Relaxed surfaces of InGaS3 (P61)

Miller indices refer to the conventional cell with roughly a = 6.7 Å, c = 17.9 Å. A slab's termination, or an adsorbate's site, needn't be the most stable one. Unless it was free, the lattice is the bulk crystal's, which may come from another functional.

A (11-20) slab (24 Ga, 24 In and 72 S atoms), relaxed in r2SCAN:
120
Lattice="11.7392 0 0 0 18.0595 0 0 0 25.957" pbc="T T F"
S 1.75 12.963 6.615
S 5.787 5.209 6.698
S 9.68 0.287 6.905
S 5.688 0.461 7.165
S 1.745 6.21 7.209
S 9.643 11.42 7.173
S 2.016 17.629 7.167
S 9.831 6.62 7.285
S 5.872 12.169 7.381
In 1.785 15.229 7.46
In 5.857 2.981 7.662
Ga 9.712 2.255 7.789
Ga 1.971 8.286 7.908
In 9.954 8.958 7.931
Ga 5.862 14.251 7.95
S 11.67 3.279 8.135
S 4.123 8.627 8.18
In 11.719 12.45 8.196
S 7.818 15.273 8.216
Ga 11.499 5.615 8.329
In 4.116 5.852 8.342
Ga 3.905 17.625 8.328
In 7.791 17.91 8.406
Ga 7.731 11.527 8.485
S 3.559 3.27 8.671
S 7.533 9.215 8.674
S 0.492 9.638 8.693
S 11.273 14.985 8.672
S 4.105 15.315 8.713
S 7.975 2.823 8.988
S 11.493 0.389 10.535
S 3.753 11.677 10.466
S 4.044 0.2 10.567
S 0.186 5.726 10.57
S 7.578 6.218 10.591
S 8.05 12.365 10.581
Ga 3.822 2.488 10.737
In 3.993 8.996 10.7
In 0.015 3.076 10.751
S 3.905 6.338 10.84
Ga 7.671 8.519 10.849
S 0.02 12.283 10.802
Ga 11.724 14.582 10.84
In 7.844 15.024 10.759
S 7.739 17.69 10.895
S 5.815 3.185 11.638
S 9.81 8.706 11.586
S 1.927 15.425 11.628
Ga 5.761 5.489 11.794
In 9.787 6.027 11.846
Ga 1.939 11.562 11.837
In 5.86 12.041 11.776
Ga 9.823 17.592 11.79
S 5.647 14.721 11.931
In 1.857 18.052 11.861
S 9.599 3.386 12.034
S 1.777 9.248 11.978
S 2.051 2.675 12.132
S 6.024 9.369 12.107
S 9.961 15.281 12.127
S 1.778 6.251 13.83
S 9.688 11.705 13.825
S 5.716 0.339 13.85
S 2.14 12.416 13.923
S 9.962 0.218 13.979
S 6.093 5.691 14.026
Ga 9.801 2.532 14.12
In 9.882 9.023 14.096
In 1.952 15.056 14.111
In 5.88 3.011 14.181
Ga 1.916 8.563 14.167
Ga 5.978 14.518 14.163
S 9.813 6.396 14.329
S 5.924 12.215 14.319
S 1.93 17.736 14.371
Ga 0.016 5.553 15.117
S 4 8.66 15.062
S 7.834 15.368 15.117
Ga 4.068 17.549 15.108
S 11.72 3.253 15.155
In 3.895 5.994 15.198
Ga 7.917 11.518 15.22
In 11.724 12.106 15.206
In 7.746 18.025 15.257
S 3.689 3.335 15.376
S 7.695 9.23 15.39
S 0.246 9.419 15.422
S 11.553 14.756 15.387
S 4.162 15.248 15.366
S 7.986 2.648 15.491
S 3.765 11.853 16.969
S 7.634 6.285 17.244
S 4.206 0.185 17.283
S 11.247 0.608 17.264
S 0.466 5.955 17.285
S 8.181 12.3 17.286
Ga 4.008 2.498 17.472
Ga 7.834 8.595 17.629
In 3.949 8.88 17.551
Ga 0.24 14.645 17.628
In 7.623 14.882 17.615
S 3.921 6.243 17.741
In 0.02 3.42 17.761
S 0.069 12.309 17.822
S 7.616 17.656 17.777
Ga 5.877 5.221 18.007
Ga 9.768 17.316 18.049
In 1.785 17.987 18.026
Ga 2.028 11.285 18.168
In 5.882 12.011 18.295
In 9.954 6.2 18.497
S 5.867 3.139 18.576
S 9.994 15.24 18.748
S 1.909 15.65 18.672
S 2.096 2.39 18.784
S 9.723 8.599 18.79
S 6.051 9.491 18.792
S 2.06 9.317 19.052
S 9.99 3.934 19.343
S 5.952 14.239 19.259

A (10-11) slab (12 Ga, 12 In and 36 S atoms), relaxed in r2SCAN with the first 25 atoms held:
60
Lattice="6.7776 0 0 3.3888 18.9894 0 0 0 25.3118" pbc="T T F"
S 4.763 4.199 10.56
In 2.282 4.518 10.627
In 5.644 10.858 10.595
In 9.018 17.176 10.633
S 4.786 17.366 10.69
S 8.134 11.164 10.763
Ga 1.19 0.6 11.308
S 2.42 7.134 11.268
S 5.403 13.419 11.407
In 7.885 13.716 11.54
S 5.732 0.673 11.671
S 7.747 16.209 12.56
S 0.981 4.188 12.752
S 4.375 10.365 12.755
S 2.402 0.708 13.256
Ga 4.565 12.598 13.345
In 7.926 6.783 13.395
S 5.381 6.971 13.461
S 2.383 13.224 13.696
S 7.823 9.406 14.017
Ga 2.213 2.86 14.092
S 4.394 3.574 14.176
Ga 9.144 15.488 14.191
S 4.44 16.364 14.24
Ga 5.588 9.133 14.268
S 4.587 6.231 7.063
S 7.856 12.188 7.06
S 5.501 2.567 7.527
S 5.67 15.157 7.702
S 1.794 8.754 7.931
Ga 7.56 14.073 8.06
In 4.282 8.243 8.325
Ga 5.497 4.644 8.377
S 4.438 10.886 8.395
Ga 2.128 10.935 8.629
S 7.88 18.116 8.618
S 0.958 5.35 8.656
Ga 6.058 16.939 8.898
In 4.604 1.791 9.63
Ga 7.677 7.434 9.582
S 9.097 14.688 9.578
S 2.062 1.945 9.773
S 5.722 8.203 10.369
Ga 4.431 5.728 15.18
S 5.763 12.784 15.194
In 4.476 18.798 15.259
S 2.306 6.487 15.643
S 5.469 0.369 15.895
In 5.869 3.062 16.117
In 2.354 9.051 16.099
S 1.444 2.334 16.166
In 5.434 15.109 16.278
S 8.08 15.571 16.256
S 4.843 9.39 16.371
Ga 7.591 17.708 16.509
In 4.096 11.916 17.005
S 5.518 5.226 17.091
S 5.568 17.799 17.317
S 8.697 10.954 17.547
S 4.461 14.032 18.207

A (0001) slab (6 Ga, 6 In and 18 S atoms), relaxed in r2SCAN with the first 10 atoms held:
30
Lattice="6.7776 0 0 -3.3888 5.8696 0 0 0 30.238" pbc="T T F"
Ga 4.411 3.921 13.19
S -0.969 2.147 13.372
In 4.538 0.015 13.695
S 1.992 0.011 13.895
S 2.337 3.697 14.038
Ga -1.19 5.781 16.2
S 4.434 0.234 16.382
In 2.256 3.937 16.705
S 0.987 1.73 16.904
S -2.033 3.872 17.048
S -0.833 5.74 7.082
S 2.422 4.005 7.792
S 5.644 1.946 8.032
In 1.327 1.677 8.057
Ga 1.083 5.85 8.172
Ga 2.487 3.924 10.118
S 1.612 1.881 10.592
S 1.115 5.686 10.636
In -0.925 2.026 10.764
S -2.2 4.243 10.862
Ga 1.115 1.874 19.285
S 2.029 3.954 19.364
S 2.444 0.149 19.846
S 5.731 1.699 19.932
In 4.47 3.898 19.965
Ga -0.929 1.857 22.359
In 2.481 0.171 22.484
S -2.187 3.835 22.518
S 1.174 2.152 23.016
S 4.784 0.085 23.209

A (10-10) slab (12 Ga, 12 In and 36 S atoms), relaxed in r2SCAN:
60
Lattice="6.7776 0 0 0 18.0595 0 0 0 24.5556" pbc="T T F"
S 4.797 5.336 7.043
S 2.034 8.33 6.961
S 2.381 15.495 6.975
S 4.485 0.584 7.245
S 1.82 3.452 7.493
S 4.374 12.346 7.45
In 2.552 6.092 7.695
In 4.304 3.137 7.847
Ga 4.135 14.454 7.842
Ga 2.639 17.505 7.774
S 1.05 11.688 8.929
In 1.146 8.977 9.126
S 5.641 15.481 9.137
S 5.359 9.26 9.197
Ga 5.568 11.6 9.238
S 1.358 0.295 9.366
Ga 1.064 2.682 9.441
In 5.591 0.039 9.527
S 0.976 6.292 9.702
S 5.64 2.634 9.926
S 4.368 6.197 11.047
Ga 4.419 8.54 11.143
In 2.286 11.982 11.073
S 2.007 14.716 11.051
S 2.358 3.205 11.24
S 4.771 12.387 11.227
Ga 2.193 5.53 11.391
S 2.337 9.363 11.376
In 4.468 15.028 11.368
S 4.32 17.705 11.626
S 5.846 8.675 12.93
S 1.052 0.334 13.18
In 5.698 5.998 13.187
Ga 1.196 14.56 13.165
S 5.396 3.357 13.329
S 1.031 12.235 13.315
Ga 5.748 17.57 13.413
In 1.102 2.953 13.482
S 1.382 5.686 13.505
S 5.798 15.227 13.509
S 4.527 11.663 14.63
S 2.413 15.322 14.854
In 4.575 9.069 15.029
Ga 2.325 11.712 15.115
S 2.031 9.325 15.189
Ga 4.599 2.57 15.318
S 4.807 0.23 15.358
S 4.526 6.452 15.418
In 2.243 18.007 15.43
S 2.338 2.658 15.627
Ga 6.031 5.424 16.714
In 5.862 12.167 16.708
Ga 0.75 8.475 16.781
In 0.837 15.121 16.861
S 5.792 3.317 17.106
S 1.569 12.482 17.063
S 5.682 9.614 17.31
S 5.369 14.365 17.513
S 1.008 6.466 17.581
S 1.355 17.359 17.595
